Relaxed surfaces of Li2Fe3Al3Ir8 (Pm-3m)

Miller indices refer to the conventional cell with roughly a = 5.9 Å. A slab's termination, or an adsorbate's site, needn't be the most stable one. Unless it was free, the lattice is the bulk crystal's, which may come from another functional.

A (110) slab (9 Al, 9 Fe, 24 Ir and 6 Li atoms, net moment 38 μB), relaxed in r2SCAN with the first 16 atoms held:
48
Lattice="5.9387 0 0 0 8.3986 0 0 0 24.8277" pbc="T T F"
Li 0 0 11.359
Al 2.969 0 11.359
Ir 1.491 2.109 11.359
Ir 4.447 2.109 11.359
Fe 0 4.199 11.359
Li 2.969 4.199 11.359
Ir 1.491 6.289 11.359
Ir 4.447 6.289 11.359
Ir 1.491 4.199 13.449
Ir 4.447 4.199 13.449
Ir 1.491 0 13.468
Ir 4.447 0 13.468
Al 0 2.1 13.459
Fe 2.969 2.1 13.459
Al 0 6.299 13.459
Fe 2.969 6.299 13.459
Li 2.969 0 6.826
Li 0 4.199 6.819
Al 2.969 4.199 7.122
Fe 0 0 7.157
Ir 1.452 2.103 7.274
Ir 4.486 2.103 7.274
Ir 1.452 6.295 7.274
Ir 4.486 6.295 7.274
Ir 1.512 0 9.234
Ir 4.427 0 9.234
Fe 2.969 2.117 9.246
Fe 2.969 6.282 9.246
Al 0 2.08 9.305
Ir 1.463 4.199 9.25
Ir 4.475 4.199 9.25
Al 0 6.319 9.305
Li 2.969 0 15.514
Li 0 4.199 15.498
Al 2.969 4.199 15.548
Fe 0 0 15.582
Ir 1.49 2.092 15.557
Ir 4.449 2.092 15.557
Ir 1.49 6.306 15.557
Ir 4.449 6.306 15.557
Ir 1.531 0 17.575
Ir 4.407 0 17.575
Ir 1.453 4.199 17.556
Ir 4.486 4.199 17.556
Al 0 2.068 17.734
Fe 2.969 2.124 17.693
Al 0 6.331 17.734
Fe 2.969 6.275 17.693

A (100) slab (6 Al, 6 Fe, 16 Ir and 4 Li atoms, net moment 25.2 μB), relaxed in r2SCAN with the first 16 atoms held:
32
Lattice="5.9387 0 0 0 5.9387 0 0 0 24.706" pbc="T T F"
Al 0 0 10.129
Fe 2.969 0 10.129
Fe 0 2.969 10.129
Li 2.969 2.969 10.129
Ir 1.491 1.491 11.607
Ir 4.447 1.491 11.607
Ir 1.491 4.447 11.607
Ir 4.447 4.447 11.607
Li 0 0 13.099
Al 2.969 0 13.099
Al 0 2.969 13.099
Fe 2.969 2.969 13.099
Ir 1.491 1.491 14.59
Ir 4.447 1.491 14.59
Ir 1.491 4.447 14.59
Ir 4.447 4.447 14.59
Li 0 0 6.998
Fe 2.969 2.969 7.242
Al 2.969 0 7.299
Al 0 2.969 7.299
Ir 1.484 1.484 8.593
Ir 4.454 1.484 8.593
Ir 1.484 4.454 8.593
Ir 4.454 4.454 8.593
Li 2.969 2.969 15.941
Fe 2.969 0 16.11
Fe 0 2.969 16.11
Al 0 0 16.176
Ir 1.559 1.559 17.412
Ir 4.379 1.559 17.412
Ir 1.559 4.379 17.412
Ir 4.379 4.379 17.412

A (210) slab (12 Al, 12 Fe, 32 Ir and 8 Li atoms, net moment 50.9 μB), relaxed in r2SCAN with the first 24 atoms held:
64
Lattice="5.9387 0 0 0 13.2793 0 0 0 24.2825" pbc="T T F"
Ir 1.491 0.655 10.477
Ir 4.447 0.655 10.477
Ir 1.491 7.301 10.489
Ir 4.447 7.301 10.489
Li 0 2.656 11.144
Al 2.969 2.656 11.144
Al 0 9.296 11.144
Fe 2.969 9.296 11.144
Ir 1.491 4.657 11.811
Ir 4.447 4.657 11.811
Ir 1.491 11.29 11.799
Ir 4.447 11.29 11.799
Al 0 0 12.472
Fe 2.969 0 12.472
Fe 0 6.64 12.472
Li 2.969 6.64 12.472
Ir 1.491 1.989 13.145
Ir 4.447 1.989 13.145
Ir 1.491 8.623 13.133
Ir 4.447 8.623 13.133
Al 0 3.984 13.8
Fe 2.969 3.984 13.8
Li 0 10.623 13.8
Al 2.969 10.623 13.8
Li 2.969 3.901 6.967
Fe 0 4.027 7.225
Fe 2.969 10.687 7.248
Al 0 10.768 7.275
Ir 1.483 5.856 7.927
Ir 4.456 5.856 7.927
Ir 1.529 12.597 7.929
Ir 4.41 12.597 7.929
Li 0 7.974 8.283
Al 0 1.305 8.418
Fe 2.969 1.317 8.45
Al 2.969 7.9 8.464
Ir 1.486 3.256 9.1
Ir 4.453 3.256 9.1
Ir 1.5 9.903 9.112
Ir 4.438 9.903 9.112
Fe 2.969 5.284 9.818
Fe 0 11.932 9.82
Al 0 5.297 9.86
Li 2.969 11.916 9.865
Ir 1.483 12.607 14.447
Ir 4.456 12.607 14.447
Ir 1.469 5.951 14.481
Ir 4.469 5.951 14.481
Li 2.969 1.26 14.974
Al 0 8.01 15.034
Fe 0 1.363 15.134
Fe 2.969 7.993 15.128
Ir 1.606 3.229 15.757
Ir 4.333 3.229 15.757
Ir 1.474 9.989 15.805
Ir 4.465 9.989 15.805
Al 2.969 5.357 16.477
Fe 2.969 11.923 16.456
Al 0 11.975 16.499
Li 0 5.102 16.661
Ir 1.573 0.684 16.891
Ir 4.365 0.684 16.891
Ir 1.41 7.372 16.905
Ir 4.529 7.372 16.905

A (211) slab (15 Al, 15 Fe, 40 Ir and 10 Li atoms, net moment 65.5 μB), relaxed in r2SCAN with the first 32 atoms held:
80
Lattice="8.3986 0 0 0 10.2861 0 0 0 25.2465" pbc="T T F"
Fe 2.1 0 10.808
Fe 6.299 0 10.808
Ir 2.09 2.568 10.802
Ir 6.308 2.568 10.802
Al 2.1 5.143 10.808
Al 6.299 5.143 10.808
Ir 2.109 7.718 10.813
Ir 6.289 7.718 10.813
Ir 4.199 0.846 12.02
Ir 0 0.861 12.009
Fe 0 3.429 12.02
Li 4.199 3.429 12.02
Ir 0 5.996 12.031
Ir 4.199 6.012 12.02
Al 0 8.572 12.02
Li 4.199 8.572 12.02
Al 2.1 1.714 13.232
Al 6.299 1.714 13.232
Ir 2.09 4.29 13.238
Ir 6.308 4.29 13.238
Fe 2.1 6.857 13.232
Fe 6.299 6.857 13.232
Ir 2.109 9.425 13.227
Ir 6.289 9.425 13.227
Li 0 0 14.444
Fe 4.199 0 14.444
Ir 0 2.583 14.444
Li 0 5.143 14.444
Al 4.199 5.143 14.444
Ir 0 7.703 14.444
Ir 4.199 7.718 14.433
Ir 4.199 2.568 14.455
Li 4.199 9.99 6.848
Li 4.199 4.835 6.865
Al 0 5.025 7.216
Fe 0 10.16 7.221
Ir 4.199 2.247 7.433
Ir 0 2.495 7.409
Ir 4.199 7.434 7.37
Ir 0 7.6 7.379
Ir 2.066 0.898 8.331
Ir 6.333 0.898 8.331
Fe 2.112 3.492 8.314
Fe 6.287 3.492 8.314
Al 2.111 8.622 8.328
Al 6.287 8.622 8.328
Ir 2.073 6.02 8.353
Ir 6.325 6.02 8.353
Ir 0 4.246 9.636
Ir 4.199 4.296 9.558
Ir 0 9.433 9.618
Ir 4.199 9.438 9.569
Li 0 1.682 9.676
Al 4.199 1.699 9.72
Li 0 6.83 9.683
Fe 4.199 6.838 9.653
Fe 2.087 3.463 15.632
Fe 6.312 3.463 15.632
Ir 2.094 6.004 15.621
Ir 6.304 6.004 15.621
Al 2.084 8.601 15.593
Al 6.314 8.601 15.593
Ir 2.114 0.866 15.672
Ir 6.285 0.866 15.672
Al 0 1.692 16.935
Ir 4.199 4.211 16.905
Fe 0 6.83 16.938
Li 4.199 6.775 16.896
Li 4.199 1.646 16.955
Ir 0 4.319 16.959
Ir 0 9.445 16.989
Ir 4.199 9.354 16.953
Ir 2.068 2.752 17.942
Ir 6.331 2.752 17.942
Ir 2.096 7.857 17.892
Ir 6.302 7.857 17.892
Al 2.128 5.303 18.043
Al 6.27 5.303 18.043
Fe 2.128 0.153 18.051
Fe 6.271 0.153 18.051
